Relaxed structures: Pbam PbZrO3(001) on F-43m GaAs(100)

1 cell of PbZrO3(001) on 4 of GaAs(100), with [100] along [001]; the film is strained by −3.9% and −4.3% in the plane and +3.5% along its normal. The learned potential PET-MAD placed the film on the substrate, for up to three pairs of terminations. DFT then relaxed up to 6 Å on each side of the interface, with the rest of the substrate held and the rest of the film rigid, and the same atoms of each slab alone.

The interface (32 As, 32 Ga, 72 O, 24 Pb and 24 Zr atoms), relaxed in r2SCAN+rVV10:
184
Lattice="3.9949 3.9949 0 -7.9899 7.9899 0 0 0 60.48" pbc="T T F"
Ga 0.001 -0.001 6.962
Ga -3.994 3.994 6.962
As -0.006 2.286 7.057
As -0.003 5.702 7.057
As -4.001 6.281 7.057
As -3.998 9.697 7.057
Ga 1.994 1.995 8.564
Ga -2.001 5.99 8.564
Ga 1.993 5.991 8.563
Ga -2.002 9.986 8.563
As -2 3.992 10.012
As 1.999 3.991 10.011
As -5.995 7.987 10.012
As -1.996 7.986 10.011
Ga 0 0 11.419
Ga -3.995 3.995 11.419
Ga 0 3.995 11.419
Ga -3.995 7.99 11.419
As 0 1.997 12.832
As -3.995 5.992 12.832
As 0 5.992 12.832
As -3.995 9.987 12.832
Ga -1.998 1.998 14.244
Ga 1.997 1.998 14.244
Ga -5.992 5.992 14.244
Ga -1.998 5.992 14.244
As -1.998 3.995 15.657
As 1.997 3.995 15.657
As -5.992 7.99 15.657
As -1.998 7.99 15.657
Ga 0 0 17.069
Ga -3.995 3.995 17.069
Ga 0 3.995 17.069
Ga -3.995 7.99 17.069
As 0 1.997 18.482
As -3.995 5.992 18.482
As 0 5.992 18.482
As -3.995 9.987 18.482
Ga -1.998 1.998 19.894
Ga 1.998 1.997 19.894
Ga -5.992 5.992 19.894
Ga -1.998 5.992 19.894
As -1.998 3.995 21.306
As 1.997 3.995 21.306
As -5.992 7.99 21.306
As -1.998 7.99 21.306
Ga 0.001 0.008 22.726
Ga -3.995 4.003 22.726
Ga 0 3.994 22.7
Ga -3.996 7.991 22.701
As 0.002 2.02 24.122
As -4.006 6.017 24.122
As 0.003 5.977 24.11
As -3.989 9.975 24.114
Ga -1.996 5.995 25.518
Ga 1.992 5.995 25.539
Ga -5.977 9.994 25.53
Ga -2.009 9.991 25.553
As -2.286 4.017 26.966
As 2.278 4.001 26.987
As -6.267 8.02 26.987
As -1.733 7.983 26.977
Ga -0.009 3.89 27.532
Ga -3.999 7.879 27.614
O -0.028 3.561 29.387
O -4.021 7.551 29.478
O -2.529 9.909 29.821
Zr -1.934 7.978 29.949
Zr -2.023 3.935 29.958
Zr 1.98 3.966 29.977
O 1.584 5.943 29.965
Zr -6.057 7.871 29.959
O -1.64 5.962 30.12
O -3.982 4.364 30.186
O -0.06 0.14 30.331
O -5.852 9.897 30.255
Pb -3.986 9.963 31.878
Pb 0.073 1.973 32.038
O -1.613 3.92 31.984
O 1.518 4.032 31.999
Pb -0.028 5.948 31.953
Pb -3.881 5.974 32.012
O -5.74 7.62 31.988
O -2.207 8.139 31.985
O -4.02 11.752 33.737
O 1.753 1.929 33.841
O -3.965 4.32 33.806
O -1.677 5.99 33.919
Zr 2.009 3.946 34.137
Zr -2.006 3.979 34.143
Zr -5.992 7.946 34.13
Zr -1.981 7.948 34.138
O 2 5.961 34.231
O -3.988 7.914 34.324
O -0.003 3.957 34.604
O -2.009 9.948 34.609
Pb 0.074 2.097 36.239
O 2.205 3.667 36.238
O -2.213 4.252 36.237
Pb -0.076 5.805 36.238
Pb -4.143 5.857 36.236
O -1.677 7.746 36.238
O -6.324 8.152 36.238
Pb -3.854 10.044 36.239
O -0.003 3.961 37.872
O -2.002 9.948 37.869
O 1.997 5.953 38.223
O -3.999 7.945 38.202
Zr 1.998 3.943 38.348
Zr -2.003 3.967 38.349
Zr -1.995 7.949 38.349
Zr -6.001 7.953 38.351
O 1.661 1.917 38.628
O -3.959 4.277 38.641
O -1.68 5.994 38.636
O -4.038 11.617 38.638
Pb 0.074 2.036 40.481
O -1.549 3.913 40.48
O 1.543 3.992 40.479
Pb -4.067 5.855 40.478
Pb -0.079 5.867 40.478
O -5.944 7.503 40.479
O -2.056 8.404 40.479
Pb -3.926 10.045 40.481
O 1.665 1.917 42.332
O -3.96 4.287 42.322
O -1.673 5.994 42.322
O -4.037 11.618 42.321
Zr 1.998 3.944 42.61
Zr -2.003 3.968 42.612
Zr -1.994 7.948 42.61
Zr -6.001 7.953 42.607
O 1.994 5.954 42.735
O -3.998 7.939 42.759
O -0.003 3.957 43.087
O -2.009 9.948 43.092
Pb 0.074 2.097 44.722
O 2.205 3.667 44.721
O -2.213 4.252 44.72
Pb -0.076 5.805 44.721
Pb -4.143 5.857 44.719
O -1.677 7.746 44.721
O -6.324 8.152 44.721
Pb -3.854 10.044 44.722
O -0.003 3.961 46.355
O -2.002 9.948 46.352
O 1.997 5.953 46.706
O -3.999 7.945 46.685
Zr 1.998 3.943 46.831
Zr -2.003 3.967 46.832
Zr -1.995 7.949 46.832
Zr -6.001 7.953 46.834
O 1.661 1.917 47.111
O -3.959 4.277 47.124
O -1.68 5.994 47.119
O -4.038 11.617 47.121
Pb 0.069 2.031 48.944
O 1.46 4.078 48.926
O -5.869 7.418 48.925
Pb -3.924 10.027 48.949
O -1.659 3.966 49.022
Pb -4.024 5.862 48.972
Pb -0.091 5.924 48.967
O -1.991 8.291 49.021
O 3.914 4 50.46
O -5.949 9.869 50.461
Zr 1.988 3.917 51.012
O -3.987 4.551 51.021
O -1.402 5.963 51.022
Zr -6.032 7.947 51.013
Zr -2.002 3.884 51.129
Zr -2.074 7.949 51.13
O 1.518 5.899 51.28
O -4.051 7.479 51.282
O -0.014 3.387 51.57
O -2.565 9.936 51.574
O 2.393 3.337 52.991
O -6.617 8.355 52.99
O -2.193 4.402 53.152
Pb -4.072 5.608 53.182
Pb -0.341 5.877 53.178
O -1.548 7.758 53.153
Pb 0.454 2.315 53.539
Pb -3.645 10.409 53.536

The strained slab of Pbam PbZrO3(001) alone (72 O, 24 Pb and 24 Zr atoms), relaxed in r2SCAN+rVV10:
120
Lattice="3.9949 3.9949 0 -7.9899 7.9899 0 0 0 38.4" pbc="T T F"
O -0.005 3.796 7.042
O -2.166 9.95 7.045
Zr 1.831 3.948 7.821
Zr -1.852 3.992 7.785
O 1.833 5.968 7.777
Zr -6.004 7.791 7.822
O -3.985 7.79 7.772
Zr -1.967 8.103 7.787
O -3.886 4.314 7.874
O -1.644 6.068 7.878
O -6.125 9.837 8.036
O -4.112 11.819 8.04
Pb 0.027 1.861 9.723
Pb -3.875 5.953 9.687
Pb -0.006 6.079 9.685
Pb -4.095 9.984 9.724
O -1.557 3.97 9.779
O 1.466 4.031 9.799
O -5.921 7.426 9.801
O -1.99 8.396 9.781
O 1.718 1.91 11.565
O -4.049 11.673 11.552
O -3.941 4.344 11.675
O -1.619 6.014 11.676
Zr 1.972 3.946 11.927
Zr -1.99 3.997 11.921
Zr -6.008 7.931 11.93
Zr -1.963 7.963 11.925
O 2.014 5.963 11.996
O -3.992 7.962 12
O -0.003 3.96 12.403
O -2.009 9.95 12.409
Pb 0.074 2.1 14.039
O 2.205 3.67 14.037
O -2.212 4.255 14.037
Pb -0.076 5.807 14.038
Pb -4.143 5.86 14.036
O -1.676 7.749 14.038
O -6.324 8.155 14.037
Pb -3.854 10.047 14.039
O -0.003 3.964 15.671
O -2.002 9.951 15.668
O 1.997 5.956 16.023
O -3.999 7.948 16.001
Zr 1.998 3.945 16.147
Zr -2.002 3.969 16.149
Zr -1.995 7.952 16.149
Zr -6.001 7.955 16.151
O 1.662 1.92 16.428
O -3.959 4.279 16.441
O -1.68 5.997 16.436
O -4.037 11.62 16.438
Pb 0.074 2.039 18.281
O -1.549 3.916 18.279
O 1.543 3.995 18.279
Pb -4.067 5.857 18.278
Pb -0.079 5.869 18.278
O -5.944 7.506 18.279
O -2.056 8.407 18.279
Pb -3.926 10.048 18.281
O 1.665 1.92 20.132
O -3.96 4.29 20.122
O -1.673 5.997 20.122
O -4.037 11.621 20.121
Zr 1.998 3.946 20.41
Zr -2.003 3.97 20.412
Zr -6.001 7.955 20.407
Zr -1.994 7.951 20.41
O 1.994 5.956 20.535
O -3.998 7.942 20.558
O -0.003 3.96 20.886
O -2.009 9.95 20.892
Pb 0.074 2.1 22.522
O 2.205 3.67 22.52
O -2.212 4.255 22.52
Pb -0.076 5.807 22.521
Pb -4.143 5.86 22.519
O -1.676 7.749 22.521
O -6.324 8.155 22.52
Pb -3.854 10.047 22.521
O -0.003 3.964 24.154
O -2.002 9.951 24.151
O 1.997 5.956 24.506
O -3.999 7.948 24.484
Zr 1.998 3.945 24.63
Zr -2.002 3.969 24.632
Zr -6.001 7.955 24.634
Zr -1.995 7.952 24.632
O 1.662 1.92 24.911
O -3.959 4.279 24.924
O -1.68 5.997 24.919
O -4.037 11.62 24.921
Pb 0.069 2.034 26.744
O 1.461 4.081 26.726
O -5.868 7.421 26.725
Pb -3.924 10.03 26.748
O -1.659 3.969 26.822
Pb -4.024 5.865 26.771
Pb -0.091 5.926 26.767
O -1.991 8.294 26.821
O 3.914 4.003 28.26
O -5.949 9.872 28.26
Zr 1.988 3.92 28.812
O -3.987 4.553 28.82
O -1.402 5.965 28.822
Zr -6.032 7.95 28.813
Zr -2.002 3.887 28.929
Zr -2.074 7.952 28.93
O 1.518 5.902 29.079
O -4.051 7.482 29.082
O -0.014 3.39 29.37
O -2.565 9.939 29.374
O 2.393 3.339 30.791
O -6.617 8.357 30.79
O -2.193 4.405 30.951
Pb -4.072 5.611 30.982
Pb -0.341 5.88 30.977
O -1.548 7.761 30.952
Pb 0.454 2.318 31.338
Pb -3.645 10.412 31.336

The interface (32 As, 32 Ga, 72 O, 24 Pb and 24 Zr atoms), relaxed in r2SCAN+rVV10:
184
Lattice="3.9949 3.9949 0 -7.9899 7.9899 0 0 0 60.48" pbc="T T F"
Ga 0.001 -0.001 7.041
Ga -3.994 3.994 7.041
As -0.006 2.286 7.136
As -0.003 5.702 7.136
As -4.001 6.281 7.136
As -3.998 9.697 7.136
Ga 1.994 1.995 8.643
Ga -2.001 5.99 8.643
Ga 1.993 5.991 8.642
Ga -2.002 9.986 8.642
As -2 3.992 10.091
As 1.999 3.991 10.09
As -5.995 7.987 10.091
As -1.996 7.986 10.09
Ga 0 0 11.498
Ga -3.995 3.995 11.498
Ga 0 3.995 11.498
Ga -3.995 7.99 11.498
As 0 1.997 12.911
As -3.995 5.992 12.911
As 0 5.992 12.911
As -3.995 9.987 12.911
Ga -1.998 1.998 14.323
Ga 1.997 1.998 14.323
Ga -5.992 5.992 14.323
Ga -1.998 5.992 14.323
As -1.998 3.995 15.736
As 1.997 3.995 15.736
As -5.992 7.99 15.736
As -1.998 7.99 15.736
Ga 0 0 17.148
Ga -3.995 3.995 17.148
Ga 0 3.995 17.148
Ga -3.995 7.99 17.148
As 0 1.997 18.561
As -3.995 5.992 18.561
As 0 5.992 18.561
As -3.995 9.987 18.561
Ga -1.998 1.998 19.973
Ga 1.998 1.997 19.973
Ga -5.992 5.992 19.973
Ga -1.998 5.992 19.973
As -1.998 3.995 21.385
As 1.997 3.995 21.385
As -5.992 7.99 21.385
As -1.998 7.99 21.385
Ga 0 0.008 22.804
Ga -3.995 4.002 22.805
Ga 0 3.994 22.78
Ga -3.995 7.988 22.779
As -0.004 2.02 24.2
As -4 6.015 24.201
As 0.004 5.977 24.191
As -3.992 9.973 24.19
Ga -1.99 5.992 25.604
Ga 1.99 5.993 25.623
Ga -5.984 9.992 25.604
Ga -2.007 9.989 25.623
As -2.279 4.014 27.056
As 2.271 3.995 27.061
As -6.273 8.014 27.055
As -1.726 7.988 27.055
Ga -0.005 3.879 27.649
Ga -4.001 7.886 27.658
O -0.015 3.547 29.504
O -4.014 7.592 29.517
Zr -2.031 3.914 30.037
Zr 2.024 3.975 30.047
O 1.536 5.932 30.028
Zr -6.056 7.923 30.032
Zr -1.96 7.96 30.026
O -2.402 9.931 29.998
O -1.705 5.932 30.222
O -0.025 0.276 30.298
O -4.002 4.269 30.32
O -5.698 9.937 30.296
Pb -0.001 5.971 32.026
Pb -4.002 9.941 32.018
O -1.687 3.816 32.083
O 1.629 4.062 32.098
Pb -3.943 5.986 32.057
O -5.708 7.789 32.08
O -2.312 8.043 32.079
Pb 0.092 2.026 32.165
O -4 4.352 33.826
O -5.644 9.947 33.911
O -0.032 0.336 34.033
O -1.617 5.93 34.149
Zr -2.032 3.949 34.227
Zr 1.971 3.935 34.237
Zr -6 7.946 34.209
Zr -1.996 7.933 34.217
O -0.05 3.442 34.41
O 1.509 5.918 34.401
O -3.984 7.676 34.483
O -2.26 9.956 34.499
Pb 0.037 1.999 36.328
O 1.992 3.469 36.326
O -2.486 3.971 36.326
Pb -4.135 5.849 36.325
Pb 0.056 5.989 36.328
O -1.585 7.859 36.326
O -6.076 8.366 36.326
Pb -4.123 9.836 36.325
O -0.082 3.59 38.179
O 1.629 5.878 38.168
O -5.702 5.956 38.169
O -3.995 8.242 38.169
Zr -2.037 3.915 38.454
Zr 1.944 3.923 38.457
Zr -6.022 7.912 38.459
Zr -2.041 7.922 38.457
O -2.051 5.917 38.605
O -4.036 11.91 38.582
O -0.042 7.907 38.939
O -6.032 9.912 38.934
Pb 0.098 1.999 40.569
O -1.837 3.592 40.568
O 1.668 4.131 40.567
Pb -4.133 5.772 40.566
Pb 0.055 6.061 40.569
O -5.737 7.703 40.567
O -2.243 8.239 40.568
Pb -4.185 9.839 40.568
O -0.041 7.913 42.199
O -6.028 9.912 42.201
O -2.044 5.917 42.531
O -4.036 11.913 42.553
Zr -2.037 3.914 42.681
Zr 1.943 3.923 42.677
Zr -6.023 7.913 42.679
Zr -2.041 7.92 42.679
O -0.083 3.587 42.958
O 1.627 5.878 42.968
O -5.713 5.956 42.971
O -3.995 8.235 42.966
Pb 0.037 1.999 44.811
O 1.992 3.469 44.809
O -2.486 3.971 44.809
Pb -4.135 5.849 44.808
Pb 0.056 5.989 44.811
O -1.585 7.859 44.809
O -6.076 8.366 44.809
Pb -4.123 9.836 44.808
O -0.082 3.59 46.662
O 1.629 5.878 46.651
O -5.702 5.956 46.652
O -3.995 8.242 46.652
Zr -2.037 3.915 46.937
Zr 1.944 3.923 46.94
Zr -6.022 7.912 46.942
Zr -2.041 7.922 46.94
O -2.051 5.917 47.088
O -4.036 11.91 47.065
O -0.042 7.907 47.422
O -6.032 9.912 47.416
Pb 0.078 1.962 49.028
O -1.782 3.624 49.046
O 1.674 4.182 49.046
Pb -4.079 5.789 49.029
Pb -0.001 6.04 49.027
O -5.745 7.655 49.046
O -2.301 8.206 49.047
Pb -4.16 9.871 49.026
O -0.043 7.91 50.522
O -6.031 9.912 50.521
O -2.051 5.916 51.048
O -4.036 11.916 51.059
Zr -2.059 3.888 51.154
Zr 1.925 3.9 51.154
Zr -6.002 7.934 51.156
Zr -2.021 7.942 51.155
O -0.121 3.34 51.512
O 1.378 5.837 51.523
O -5.457 5.995 51.518
O -3.958 8.491 51.522
O 2.088 3.312 53.177
O -2.638 4.06 53.178
O -1.434 7.771 53.177
O -6.172 8.511 53.181
Pb 0.21 2.087 53.435
Pb -4.21 5.659 53.443
Pb -4.298 9.737 53.449
Pb 0.14 6.175 53.452

The strained slab of Pbam PbZrO3(001) alone (72 O, 24 Pb and 24 Zr atoms), relaxed in r2SCAN+rVV10:
120
Lattice="3.9949 3.9949 0 -7.9899 7.9899 0 0 0 38.4" pbc="T T F"
O -0.02 3.797 7.14
O -5.882 5.956 7.188
O -1.905 6.048 7.688
O 1.768 5.991 7.841
O -4.064 8.159 7.83
O -4.139 11.792 7.757
Zr -1.865 4 7.863
Zr 1.828 3.989 7.87
Zr -6.088 7.805 7.88
Zr -2.028 8.054 7.852
O 1.796 1.891 8.241
O -3.947 4.14 8.163
Pb -4.208 9.871 9.649
Pb -3.957 5.869 9.738
Pb 0.048 6.12 9.815
Pb 0.081 1.958 9.924
O -1.616 3.983 9.864
O 1.517 4.082 9.88
O -5.994 7.513 9.872
O -2.12 8.293 9.864
O -3.974 4.298 11.539
O -5.945 9.917 11.464
O -0.08 0.13 11.928
O -1.661 5.979 11.942
Zr 1.92 3.927 12.002
Zr -2.022 3.988 12.02
Zr -6.04 7.911 11.992
Zr -2.001 7.976 11.979
O 1.501 5.928 12.076
O -3.995 7.994 12.204
O -0.085 3.47 12.277
O -1.999 9.969 12.475
Pb 0.034 1.999 14.105
O 1.99 3.468 14.103
O -2.489 3.971 14.103
Pb -4.137 5.848 14.102
Pb 0.053 5.989 14.105
O -1.588 7.859 14.104
O -6.079 8.366 14.104
Pb -4.125 9.836 14.102
O 1.626 5.878 15.945
O -5.705 5.955 15.946
O -3.998 8.242 15.947
O -0.085 3.59 15.956
Zr -2.04 3.914 16.231
Zr 1.942 3.923 16.234
Zr -6.024 7.912 16.236
Zr -2.043 7.921 16.234
O -2.053 5.917 16.383
O -4.038 11.909 16.359
O -0.044 7.906 16.716
O -6.035 9.912 16.711
Pb 0.095 1.999 18.346
O -1.84 3.591 18.345
O 1.665 4.13 18.345
Pb -4.135 5.772 18.343
Pb 0.052 6.061 18.346
O -5.74 7.702 18.345
O -2.246 8.239 18.345
Pb -4.187 9.839 18.345
O -0.044 7.913 19.976
O -6.031 9.912 19.979
O -2.047 5.916 20.309
O -4.039 11.912 20.331
Zr -2.039 3.914 20.458
Zr 1.941 3.923 20.455
Zr -6.025 7.913 20.456
Zr -2.043 7.92 20.456
O -0.085 3.587 20.735
O 1.625 5.877 20.745
O -5.715 5.956 20.748
O -3.998 8.235 20.743
Pb 0.034 1.999 22.588
O 1.99 3.468 22.586
O -2.489 3.971 22.586
Pb -4.137 5.848 22.585
Pb 0.053 5.989 22.588
O -1.588 7.859 22.587
O -6.079 8.366 22.587
Pb -4.125 9.836 22.585
O -0.085 3.59 24.439
O 1.626 5.878 24.428
O -5.705 5.955 24.429
O -3.998 8.242 24.43
Zr -2.04 3.914 24.714
Zr 1.942 3.923 24.717
Zr -6.024 7.912 24.719
Zr -2.043 7.921 24.717
O -4.038 11.909 24.842
O -2.053 5.917 24.866
O -0.044 7.906 25.199
O -6.035 9.912 25.194
Pb 0.076 1.961 26.805
O -1.785 3.624 26.824
O 1.671 4.182 26.823
Pb -4.082 5.789 26.807
Pb -0.003 6.04 26.804
O -5.747 7.655 26.823
O -2.304 8.205 26.824
Pb -4.163 9.871 26.803
O -0.046 7.909 28.299
O -6.034 9.912 28.298
O -2.054 5.916 28.825
O -4.038 11.915 28.836
Zr -2.062 3.887 28.931
Zr 1.923 3.899 28.931
Zr -6.004 7.934 28.933
Zr -2.023 7.941 28.932
O -0.123 3.34 29.289
O 1.375 5.837 29.301
O -5.46 5.995 29.296
O -3.961 8.491 29.299
O 2.086 3.312 30.954
O -2.64 4.06 30.955
O -1.437 7.771 30.954
O -6.175 8.511 30.958
Pb 0.207 2.086 31.212
Pb -4.213 5.658 31.22
Pb 0.138 6.175 31.229
Pb -4.301 9.737 31.226

The interface (32 As, 32 Ga, 72 O, 24 Pb and 24 Zr atoms), relaxed in r2SCAN+rVV10:
184
Lattice="3.9949 3.9949 0 -7.9899 7.9899 0 0 0 60.48" pbc="T T F"
Ga 0.001 -0.001 6.992
Ga -3.994 3.994 6.992
As -0.006 2.286 7.087
As -0.003 5.702 7.086
As -4.001 6.281 7.087
As -3.998 9.697 7.086
Ga 1.994 1.995 8.594
Ga -2.001 5.99 8.594
Ga 1.993 5.991 8.593
Ga -2.002 9.986 8.593
As -2 3.992 10.042
As 1.999 3.991 10.041
As -5.995 7.987 10.042
As -1.996 7.986 10.041
Ga 0 0 11.449
Ga -3.995 3.995 11.449
Ga 0 3.995 11.449
Ga -3.995 7.99 11.449
As 0 1.997 12.862
As -3.995 5.992 12.862
As 0 5.992 12.862
As -3.995 9.987 12.862
Ga -1.998 1.998 14.274
Ga 1.997 1.998 14.274
Ga -5.992 5.992 14.274
Ga -1.998 5.992 14.274
As -1.998 3.995 15.687
As 1.997 3.995 15.687
As -5.992 7.99 15.687
As -1.998 7.99 15.687
Ga 0 0 17.099
Ga -3.995 3.995 17.099
Ga 0 3.995 17.099
Ga -3.995 7.99 17.099
As 0 1.997 18.511
As -3.995 5.992 18.511
As 0 5.992 18.511
As -3.995 9.987 18.511
Ga -1.998 1.998 19.924
Ga 1.998 1.997 19.924
Ga -5.992 5.992 19.924
Ga -1.998 5.992 19.924
As -1.998 3.995 21.336
As 1.997 3.995 21.336
As -5.992 7.99 21.336
As -1.998 7.99 21.336
Ga 0.003 4 22.742
Ga -3.993 7.982 22.745
Ga -3.996 4.008 22.751
Ga 3.991 3.995 22.754
As -0.008 5.999 24.149
As -0.006 2.01 24.156
As -3.997 5.998 24.169
As -3.989 9.976 24.152
Ga -1.992 5.998 25.578
Ga 1.982 5.986 25.559
Ga -5.99 9.955 25.553
Ga -2.004 9.979 25.586
As 2.267 3.986 26.988
As -2.201 4.008 27.078
As -6.222 7.986 27.074
As -1.742 7.987 27.053
Ga 0.051 3.942 27.818
Ga -3.977 7.914 27.846
O 0.288 3.911 29.732
Pb 1.99 5.75 29.717
Pb -5.934 5.972 29.708
O -4.032 7.513 29.731
Pb -2.198 5.764 29.751
Pb 2.015 2.098 29.861
O 3.272 3.966 30.103
O -4.135 4.681 30.082
O 0.442 5.979 31.582
O -6.087 7.39 31.642
O -1.971 4.366 31.748
O -4.528 9.85 31.8
O 0.195 1.975 31.87
Zr -0.015 4.01 32.013
O -2.075 7.82 31.998
Zr -4.097 7.89 32.001
Zr -0.031 7.927 31.983
Zr -4.023 11.91 32.02
O 1.977 4.028 32.615
O -4.063 5.916 32.635
Pb 2.032 2.08 34.087
O -0.284 4.206 34.09
Pb -2.186 5.886 34.1
Pb -5.916 5.973 34.136
O 0.215 7.652 34.119
O -4.338 8.163 34.093
O -3.775 11.667 34.129
Pb 1.9 5.836 34.174
O 1.949 3.945 35.742
O -4.046 5.937 35.739
O -0.046 1.941 36.094
O -2.047 7.929 36.072
Zr -0.051 3.95 36.22
Zr -4.05 7.936 36.222
Zr -0.043 7.932 36.22
Zr -4.04 11.916 36.218
O -2.007 4.26 36.512
O 0.271 5.978 36.507
O -6.081 7.606 36.509
O -4.377 9.89 36.499
Pb -2.115 5.838 38.349
Pb 1.873 5.85 38.349
O -3.993 7.486 38.35
O 0.402 3.897 38.35
O 3.495 3.975 38.35
O -4.099 4.393 38.35
Pb -5.97 6.034 38.352
Pb -5.964 10.01 38.352
O -2.008 4.27 40.193
O 0.278 5.978 40.193
O -6.08 7.607 40.192
O -4.373 9.891 40.203
Zr -0.052 3.951 40.483
Zr -4.049 7.936 40.478
Zr -0.042 7.932 40.481
Zr -4.04 11.917 40.481
O -0.049 1.942 40.606
O -2.046 7.922 40.629
O 1.949 3.941 40.957
O -4.052 5.936 40.962
Pb 2.026 2.081 42.593
O -3.72 3.735 42.592
O -0.261 4.236 42.591
Pb -2.191 5.84 42.59
Pb 1.875 5.788 42.592
Pb -5.897 6.033 42.592
O -4.372 8.136 42.591
O -3.833 11.64 42.591
O 1.949 3.945 44.225
O -4.046 5.937 44.222
O -0.046 1.941 44.577
O -2.047 7.929 44.555
Zr -0.051 3.95 44.703
Zr -4.05 7.936 44.704
Zr -0.043 7.932 44.703
Zr -4.04 11.916 44.701
O -2.007 4.26 44.995
O 0.271 5.978 44.99
O -6.081 7.606 44.992
O -4.377 9.89 44.981
O 0.402 3.897 46.833
O 3.495 3.975 46.833
O -4.099 4.393 46.833
Pb -2.115 5.838 46.832
Pb 1.873 5.85 46.832
Pb -5.97 6.034 46.834
O -3.993 7.486 46.833
Pb -5.964 10.01 46.835
O -2.008 4.27 48.675
O 0.278 5.978 48.676
O -6.08 7.607 48.675
O -4.373 9.891 48.686
O -0.052 1.942 48.995
Zr -0.051 3.955 48.96
Zr -4.057 7.936 48.952
O -2.047 7.924 49.028
Zr -0.038 7.933 48.953
Zr -4.042 11.915 48.961
O 1.948 3.939 49.533
O -4.051 5.936 49.535
O -0.337 4.12 51.076
O 0.139 7.645 51.076
O -7.751 7.758 51.077
O -4.232 8.218 51.077
Pb 1.963 2.118 51.178
Pb 1.933 5.758 51.179
Pb -5.864 5.947 51.175
Pb -2.231 5.924 51.17
O 1.95 3.938 52.665
O -4.046 5.935 52.664
Zr -0.162 3.971 53.081
Zr -0.018 7.822 53.078
Zr -4.077 8.043 53.079
Zr -3.933 11.899 53.081
O -0.05 1.942 53.257
O -2.046 7.929 53.252
O -2.079 4.228 53.49
O 0.245 5.903 53.485
O -6.011 7.645 53.49
O -4.331 9.962 53.481

The strained slab of Pbam PbZrO3(001) alone (72 O, 24 Pb and 24 Zr atoms), relaxed in r2SCAN+rVV10:
120
Lattice="3.9949 3.9949 0 -7.9899 7.9899 0 0 0 38.4" pbc="T T F"
Pb 2.113 2.199 7.327
Pb 1.787 5.683 7.319
Pb -2.297 5.777 7.324
Pb -5.779 6.111 7.317
O 0.556 3.806 7.587
O 3.344 4.079 7.588
O -4.179 4.55 7.59
O -3.899 7.338 7.588
O -1.957 4.545 9.249
O 0.557 6.025 9.245
O -6.122 7.337 9.243
O -4.641 9.851 9.251
Zr -0.019 3.978 9.607
Zr -4.073 7.914 9.607
Zr -0.012 7.962 9.607
Zr -4.064 11.9 9.605
O -0.037 1.946 9.688
O -2.042 7.931 9.697
O 1.954 3.946 10.224
O -4.042 5.94 10.224
Pb 1.987 2.064 11.732
O -0.305 4.233 11.71
Pb 1.92 5.823 11.733
Pb -2.162 5.905 11.729
Pb -5.914 5.979 11.731
O 0.252 7.677 11.709
O -4.34 8.196 11.708
O -3.775 11.647 11.709
O 1.954 3.95 13.343
O -4.041 5.942 13.34
O -0.041 1.946 13.694
O -2.042 7.933 13.673
Zr -0.046 3.955 13.821
Zr -4.045 7.941 13.822
Zr -0.038 7.937 13.821
Zr -4.035 11.921 13.819
O -2.002 4.265 14.112
O 0.277 5.982 14.107
O -6.076 7.61 14.109
O -4.372 9.895 14.099
Pb -2.11 5.843 15.949
Pb 1.878 5.855 15.949
O -3.987 7.491 15.95
O 0.408 3.901 15.951
O 3.5 3.98 15.95
O -4.094 4.397 15.95
Pb -5.965 6.038 15.952
Pb -5.959 10.014 15.952
O -2.003 4.275 17.793
O 0.284 5.982 17.794
O -6.075 7.611 17.792
O -4.368 9.895 17.803
Zr -0.047 3.956 18.083
Zr -4.044 7.941 18.078
Zr -0.037 7.937 18.081
Zr -4.035 11.922 18.081
O -0.044 1.947 18.206
O -2.041 7.927 18.23
O 1.954 3.945 18.558
O -4.047 5.941 18.563
Pb 2.031 2.085 20.193
O -3.715 3.739 20.192
O -0.256 4.24 20.192
Pb -2.186 5.845 20.19
Pb 1.88 5.793 20.192
Pb -5.892 6.037 20.193
O -4.367 8.14 20.192
O -3.828 11.645 20.192
O 1.954 3.95 21.826
O -4.041 5.942 21.823
O -0.041 1.946 22.177
O -2.042 7.933 22.156
Zr -0.046 3.955 22.303
Zr -4.045 7.941 22.305
Zr -0.038 7.937 22.303
Zr -4.035 11.921 22.302
O -2.002 4.265 22.595
O 0.277 5.982 22.59
O -6.076 7.61 22.592
O -4.372 9.895 22.582
O 0.408 3.901 24.433
O 3.5 3.98 24.433
O -4.094 4.397 24.433
Pb -2.11 5.843 24.432
Pb 1.878 5.855 24.432
Pb -5.965 6.038 24.435
O -3.987 7.491 24.433
Pb -5.959 10.014 24.435
O -2.003 4.275 26.276
O 0.284 5.982 26.276
O -6.075 7.611 26.275
O -4.368 9.895 26.286
O -0.047 1.947 26.595
Zr -0.046 3.959 26.56
Zr -4.051 7.94 26.552
O -2.042 7.929 26.628
Zr -0.033 7.938 26.553
Zr -4.037 11.919 26.561
O 1.953 3.944 27.133
O -4.046 5.94 27.135
O -0.332 4.124 28.676
O 0.144 7.65 28.676
O -7.746 7.762 28.677
O -4.227 8.222 28.677
Pb 1.968 2.122 28.779
Pb 1.938 5.762 28.779
Pb -2.226 5.928 28.77
Pb -5.859 5.951 28.775
O 1.955 3.943 30.266
O -4.041 5.939 30.264
Zr -0.157 3.975 30.681
Zr -0.013 7.826 30.678
Zr -4.072 8.048 30.679
Zr -3.928 11.903 30.681
O -0.045 1.947 30.858
O -2.041 7.933 30.852
O -2.074 4.232 31.09
O 0.25 5.908 31.085
O -6.006 7.649 31.09
O -4.326 9.967 31.082
